Relaxed structures: Al0.875Ga0.125As0.3125P0.6875/Al0.75Ga0.25P on AlAs0.125P0.875(110)

Each layer is strained to the substrate's lattice, and an alloy is one quasirandom cell.

Bulk Al0.875Ga0.125As0.3125P0.6875, strained in its (110) plane (14 Al, 5 As, 2 Ga and 11 P atoms), relaxed in r2SCAN+rVV10:
32
Lattice="7.7626 0 0 0 10.978 0 0 0 7.839" pbc="T T T"
Al 0 10.923 0.941
As 1.955 4.118 0.978
P 5.806 4.114 0.977
Al 3.924 5.54 0.976
Al 7.719 5.495 1.022
P 1.956 9.6 0.982
P 5.807 9.602 0.981
Al 3.881 10.967 0.985
P 3.891 1.329 2.933
As 7.754 1.334 2.935
Al 1.99 2.703 2.936
Al 5.773 2.739 2.897
P 3.886 6.893 2.932
P 7.756 6.898 2.93
Al 1.944 8.251 2.936
Ga 5.817 8.256 2.941
As 1.951 4.114 4.901
As 5.812 4.109 4.901
Al 7.759 5.537 4.857
Ga 3.886 5.574 4.903
P 1.956 9.603 4.898
P 5.808 9.604 4.898
Al 7.757 10.932 4.94
Al 3.888 10.977 4.895
P 3.891 1.331 6.866
P 7.753 1.334 6.865
Al 1.944 2.675 6.863
Al 5.818 2.711 6.901
P 3.888 6.891 6.867
As 7.757 6.893 6.868
Al 1.989 8.275 6.864
Al 5.774 8.283 6.857

Bulk Al0.75Ga0.25P, strained in its (110) plane (12 Al, 4 Ga and 16 P atoms), relaxed in r2SCAN+rVV10:
32
Lattice="7.7626 0 0 0 10.978 0 0 0 7.6932" pbc="T T T"
P 1.942 4.119 0.962
P 5.821 4.121 0.96
Al 0.002 5.485 0.962
Al 3.879 5.485 0.962
P 1.941 9.606 0.962
P 5.822 9.606 0.961
Al 0 10.973 0.96
Al 3.881 10.971 0.96
P 0.001 1.376 2.886
P 3.88 1.376 2.885
Al 1.941 2.742 2.887
Al 5.822 2.743 2.887
P 0 6.866 2.886
P 3.882 6.864 2.884
Al 1.943 8.226 2.887
Al 5.821 8.228 2.888
P 1.941 4.121 4.809
P 5.822 4.123 4.809
Ga 0.002 5.488 4.81
Ga 3.879 5.488 4.81
P 1.939 9.609 4.806
P 5.822 9.61 4.808
Al -0.001 10.975 4.81
Ga 3.879 10.974 4.81
P 0 1.377 6.731
P 3.881 1.377 6.732
Al 1.941 2.742 6.73
Al 5.822 2.743 6.73
P 0 6.866 6.732
P 3.882 6.865 6.733
Ga 1.943 8.229 6.726
Al 5.821 8.231 6.727

A superlattice of the two layers (52 Al, 10 As, 12 Ga and 54 P atoms), relaxed in r2SCAN:
128
Lattice="7.7626 0 0 0 10.978 0 0 0 31.0645" pbc="T T T"
Al 0 10.928 0.935
As 1.947 4.137 0.969
P 5.815 4.136 0.973
Al 3.921 5.544 0.997
Al 7.722 5.535 0.991
P 1.948 9.59 0.977
P 5.813 9.59 0.975
Al 3.881 10.959 0.973
P 3.892 1.33 2.92
As 7.755 1.334 2.931
Al 1.989 2.708 2.922
Al 5.777 2.744 2.883
P 3.883 6.904 2.944
P 7.755 6.908 2.921
Al 1.94 8.262 2.941
Ga 5.814 8.266 2.948
Al 7.76 5.539 4.843
Al 3.888 0.011 4.891
As 1.952 4.114 4.894
As 5.813 4.109 4.892
Ga 3.887 5.576 4.904
P 1.957 9.614 4.9
P 5.807 9.614 4.901
Al 7.758 10.942 4.941
P 3.891 1.341 6.863
P 7.754 1.341 6.866
Al 1.944 2.684 6.863
Al 5.819 2.718 6.896
P 3.889 6.895 6.867
As 7.758 6.895 6.857
Al 1.989 8.28 6.86
Al 5.777 8.287 6.856
As 1.955 4.121 8.823
P 5.808 4.119 8.812
Al 3.923 5.543 8.813
P 1.957 9.606 8.815
P 5.808 9.609 8.816
Al 0.001 10.931 8.781
Al 3.882 10.974 8.818
Al 7.72 5.502 8.854
Al 5.775 2.745 10.732
P 3.893 1.333 10.768
As 7.755 1.337 10.779
Al 1.992 2.706 10.786
P 3.886 6.9 10.764
P 7.755 6.905 10.759
Al 1.943 8.258 10.766
Ga 5.814 8.266 10.776
Al 3.886 0.005 12.73
As 5.814 4.115 12.734
Al 7.761 5.544 12.684
Ga 3.886 5.582 12.732
P 1.957 9.606 12.728
P 5.808 9.606 12.74
As 1.952 4.119 12.752
Al 7.761 10.937 12.785
P 0.002 1.347 14.708
P 3.882 1.346 14.695
Al 1.944 2.709 14.74
Al 5.821 2.707 14.729
As 0.002 6.886 14.703
P 3.882 6.884 14.706
Al 1.987 8.282 14.692
Al 5.779 8.277 14.696
Al 3.882 0.003 16.649
P 1.95 4.1 16.65
P 5.814 4.098 16.643
Al 3.882 5.479 16.62
P 1.949 9.618 16.644
P 5.816 9.618 16.644
Al 0.001 10.97 16.646
Al 0 5.445 16.669
P 0.001 1.374 18.569
P 3.881 1.375 18.576
Al 1.944 2.736 18.579
Al 5.819 2.736 18.577
P 0 6.855 18.568
P 3.882 6.853 18.55
Al 1.944 8.216 18.557
Al 5.82 8.22 18.558
P 1.94 4.119 20.494
P 5.823 4.119 20.495
Ga 0.001 5.487 20.498
Ga 3.88 5.485 20.486
P 1.934 9.596 20.482
P 5.821 9.599 20.482
Ga 3.873 10.96 20.49
Al 7.759 10.967 20.487
P -0.001 1.369 22.409
P 3.88 1.367 22.412
Al 1.941 2.735 22.409
Al 5.82 2.735 22.412
P 3.884 6.86 22.412
P 7.762 6.863 22.42
Ga 1.944 8.224 22.409
Al 5.821 8.227 22.407
P 1.942 4.115 24.328
P 5.82 4.115 24.336
Al 0.001 5.479 24.34
Al 3.88 5.48 24.336
P 1.941 9.601 24.34
P 5.822 9.6 24.336
Al 0 10.966 24.332
Al 3.881 10.966 24.337
Al 1.941 2.739 26.249
P 0.002 1.373 26.254
P 3.879 1.371 26.262
Al 5.821 2.737 26.262
P 0 6.859 26.265
P 3.881 6.857 26.262
Al 1.942 8.221 26.266
Al 5.82 8.221 26.262
P 1.94 4.114 28.169
P 5.823 4.115 28.186
Ga 0.001 5.483 28.192
Ga 3.881 5.48 28.191
P 1.934 9.604 28.187
P 5.821 9.608 28.177
Ga 3.876 10.965 28.187
Al 7.757 10.972 28.176
P 3.888 1.364 30.113
P 7.752 1.364 30.1
Al 1.941 2.709 30.065
Al 5.819 2.746 30.112
P 3.891 6.871 30.107
P 7.755 6.873 30.108
Ga 1.946 8.221 30.11
Al 5.819 8.236 30.1
